Relaxed structures: Au5Sn with Fe on 10 of 20 Au sites and Zn on 2 of 4 Sn sites

The cell and atoms relaxed within their starting symmetry. The learned potential PET-MAD chose the sites of any additives.

The crystal (Au10Fe10Sn2Zn2), relaxed in r2SCAN:
24
Lattice="7.1965 0.0673 -0.0847 0.7612 7.2183 -0.0012 3.1938 3.0081 7.1758" pbc="T T T"
Fe 6.164 1.286 -0.021
Zn 0.387 3.546 0.014
Au 2.824 4.795 0.105
Fe 5.183 3.526 1.23
Fe 6.622 5.869 1.181
Fe 1.64 7.236 1.347
Au 2.567 2.332 1.391
Fe 4.936 1.11 1.999
Fe 7.15 2.305 2.182
Fe 8.419 4.638 2.217
Au 3.961 5.886 2.391
Fe 6.17 4.564 3.313
Zn 3.504 3.448 3.528
Fe 2.789 8.111 3.489
Sn 7.535 6.934 3.553
Au 5.537 2.181 4.387
Au 8.212 3.24 4.575
Au 9.689 5.596 4.731
Au 5.077 6.814 4.763
Au 8.66 7.867 6.019
Au 3.911 9.164 6.038
Au 4.714 4.338 6.088
Fe 7.363 5.547 6.271
Sn 7.608 10.183 7.11
